Relaxed structures: P63/mmc Nb2AlC(0001) on Fm-3m TiN(100)

8 cells of Nb2AlC(0001) on 7 of TiN(100), with [11-20] along [011]; the film is strained by −2.4% and −3.4% in the plane and +2.1% along its normal. The learned potential PET-MAD placed the film on the substrate, for up to three pairs of terminations. DFT then relaxed up to 6 Å on each side of the interface, with the rest of the substrate held and the rest of the film rigid, and the same atoms of each slab alone.

The interface (16 Al, 16 C, 42 N, 32 Nb and 42 Ti atoms), relaxed in r2SCAN+rVV10:
148
Lattice="2.9929 0 0 0 20.9503 0 0 0 38.4" pbc="T T F"
N 0.001 0 6.789
N 0.001 2.993 6.789
N 0.001 5.985 6.789
N 0.001 8.978 6.789
N 0.001 11.971 6.789
N 0.001 14.964 6.789
N 0.001 17.957 6.789
Ti 1.496 1.494 6.971
Ti 1.496 4.487 6.971
Ti 1.496 7.48 6.971
Ti 1.496 10.473 6.971
Ti 1.496 13.466 6.971
Ti 1.496 16.459 6.971
Ti 1.496 19.451 6.971
Ti 2.991 -0.002 8.973
N 1.496 1.495 8.952
Ti 2.991 2.991 8.973
N 1.496 4.488 8.952
Ti 2.991 5.984 8.973
N 1.496 7.481 8.952
Ti 2.991 8.977 8.973
N 1.496 10.473 8.952
Ti 2.991 11.97 8.973
N 1.496 13.466 8.952
Ti 2.991 14.962 8.973
N 1.496 16.459 8.952
Ti 2.991 17.955 8.973
N 1.496 19.452 8.952
N 2.992 -0.001 11.082
Ti 1.494 1.496 11.053
N 2.992 2.992 11.082
Ti 1.494 4.489 11.053
N 2.992 5.984 11.082
Ti 1.494 7.482 11.053
N 2.992 8.977 11.082
Ti 1.494 10.475 11.053
N 2.992 11.97 11.082
Ti 1.494 13.468 11.053
N 2.992 14.963 11.082
Ti 1.494 16.461 11.053
N 2.992 17.956 11.082
Ti 1.494 19.454 11.053
N 1.495 1.499 13.146
N 1.495 4.489 13.135
N 1.495 7.479 13.147
Ti 2.991 0.003 13.176
Ti 2.991 2.994 13.162
Ti 2.991 5.986 13.165
Ti 2.991 8.98 13.177
N 1.495 10.476 13.159
Ti 2.991 11.975 13.22
N 1.495 13.476 13.217
N 1.495 16.455 13.223
Ti 2.991 17.947 13.216
N 1.495 19.451 13.157
Ti 2.991 14.97 13.263
N 2.991 0.039 15.225
Ti 1.494 1.527 15.239
N 2.991 3.006 15.228
Ti 1.494 4.492 15.226
N 2.991 5.976 15.219
Ti 1.494 7.446 15.244
N 2.991 8.945 15.238
Ti 1.494 10.449 15.266
N 2.991 11.962 15.302
Ti 1.494 13.469 15.337
N 2.991 17.975 15.294
Ti 1.494 19.501 15.26
N 2.991 14.964 15.377
Ti 1.494 16.455 15.372
Ti 2.991 0.095 17.23
Ti 2.991 3.063 17.244
Ti 2.991 5.911 17.226
Ti 2.991 8.877 17.254
Ti 2.991 11.763 17.317
Ti 2.991 18.175 17.309
N 1.494 4.485 17.38
N 1.494 10.315 17.404
N 1.494 19.616 17.407
Ti 2.991 14.971 17.461
N 1.494 1.585 17.625
N 1.494 7.396 17.601
N 1.495 16.576 17.945
N 1.494 13.383 17.96
Nb 2.991 1.694 19.625
Nb 1.494 4.489 19.593
Nb 2.991 7.189 19.639
Nb 1.494 9.957 19.612
Nb 1.494 19.989 19.619
Nb 2.991 12.531 19.821
Nb 1.494 14.939 19.813
Nb 2.991 17.282 19.752
C 1.494 2.686 20.849
C 2.991 5.347 20.909
C 1.494 8.053 20.876
C 2.991 20.935 20.93
C 2.991 10.662 20.988
C 1.494 18.338 20.958
C 1.494 13.218 21.149
C 2.991 15.752 21.163
Nb 1.494 0.93 22.191
Nb 2.991 3.567 22.164
Nb 1.494 6.229 22.182
Nb 2.991 8.859 22.196
Nb 2.991 19.25 22.239
Nb 1.494 11.446 22.32
Nb 2.991 14.051 22.402
Nb 1.494 16.679 22.363
Al 2.991 1.847 24.545
Al 1.494 4.466 24.545
Al 2.991 7.085 24.545
Al 1.494 9.704 24.545
Al 2.991 12.323 24.545
Al 1.494 14.941 24.545
Al 2.991 17.56 24.545
Al 1.494 20.179 24.545
Nb 1.495 0.973 26.815
Nb 2.991 3.591 26.815
Nb 1.495 6.21 26.815
Nb 2.991 8.829 26.815
Nb 1.495 11.448 26.815
Nb 2.991 14.067 26.815
Nb 1.495 16.685 26.815
Nb 2.991 19.304 26.815
C 2.989 0.096 28.102
C 1.493 2.715 28.102
C 2.989 5.334 28.102
C 1.493 7.952 28.102
C 2.989 10.571 28.102
C 1.493 13.19 28.102
C 2.989 15.809 28.102
C 1.493 18.428 28.102
Nb 2.99 1.838 29.373
Nb 1.494 4.457 29.373
Nb 2.99 7.076 29.373
Nb 1.494 9.695 29.373
Nb 2.99 12.314 29.373
Nb 1.494 14.932 29.373
Nb 2.99 17.551 29.373
Nb 1.494 20.17 29.373
Al 1.498 0.971 31.636
Al 0.001 3.59 31.636
Al 1.498 6.208 31.636
Al 0.001 8.827 31.636
Al 1.498 11.446 31.636
Al 0.001 14.065 31.636
Al 1.498 16.684 31.636
Al 0.001 19.302 31.636

The strained slab of P63/mmc Nb2AlC(0001) alone (16 Al, 16 C and 32 Nb atoms), relaxed in r2SCAN+rVV10:
64
Lattice="2.9929 0 0 0 20.9503 0 0 0 25.6" pbc="T T F"
Nb 2.989 1.851 6.841
Nb 1.493 4.47 6.841
Nb 2.989 7.089 6.841
Nb 1.493 9.708 6.841
Nb 2.989 12.326 6.841
Nb 1.493 14.945 6.841
Nb 2.989 17.564 6.84
Nb 1.493 20.183 6.84
C 2.989 0.102 8.079
C 1.493 2.721 8.08
C 2.989 5.34 8.08
C 1.493 7.959 8.079
C 2.989 10.578 8.079
C 1.493 13.196 8.079
C 2.989 15.815 8.079
C 1.493 18.434 8.079
Nb 1.493 0.974 9.371
Nb 2.989 3.593 9.371
Nb 1.493 6.212 9.371
Nb 2.989 8.83 9.371
Nb 1.493 11.449 9.371
Nb 2.989 14.068 9.371
Nb 1.493 16.687 9.371
Nb 2.989 19.305 9.371
Al 2.988 1.859 11.655
Al 1.492 4.478 11.655
Al 2.988 7.097 11.655
Al 1.492 9.715 11.655
Al 2.988 12.334 11.655
Al 1.492 14.953 11.655
Al 2.988 17.572 11.655
Al 1.492 20.191 11.655
Nb 1.492 0.984 13.925
Nb 2.988 3.603 13.925
Nb 1.492 6.222 13.925
Nb 2.988 8.84 13.925
Nb 1.492 11.459 13.925
Nb 2.988 14.078 13.925
Nb 1.492 16.697 13.925
Nb 2.988 19.316 13.925
C 2.986 0.107 15.213
C 1.49 2.726 15.213
C 2.986 5.345 15.213
C 1.49 7.964 15.213
C 2.986 10.583 15.213
C 1.49 13.201 15.213
C 2.986 15.82 15.213
C 1.49 18.439 15.213
Nb 2.987 1.85 16.484
Nb 1.491 4.469 16.484
Nb 2.987 7.087 16.484
Nb 1.491 9.706 16.484
Nb 2.987 12.325 16.484
Nb 1.491 14.944 16.484
Nb 2.987 17.563 16.484
Nb 1.491 20.181 16.484
Al 1.494 0.982 18.746
Al 2.991 3.601 18.746
Al 1.494 6.22 18.746
Al 2.991 8.839 18.746
Al 1.494 11.458 18.746
Al 2.991 14.076 18.746
Al 1.494 16.695 18.746
Al 2.991 19.314 18.746
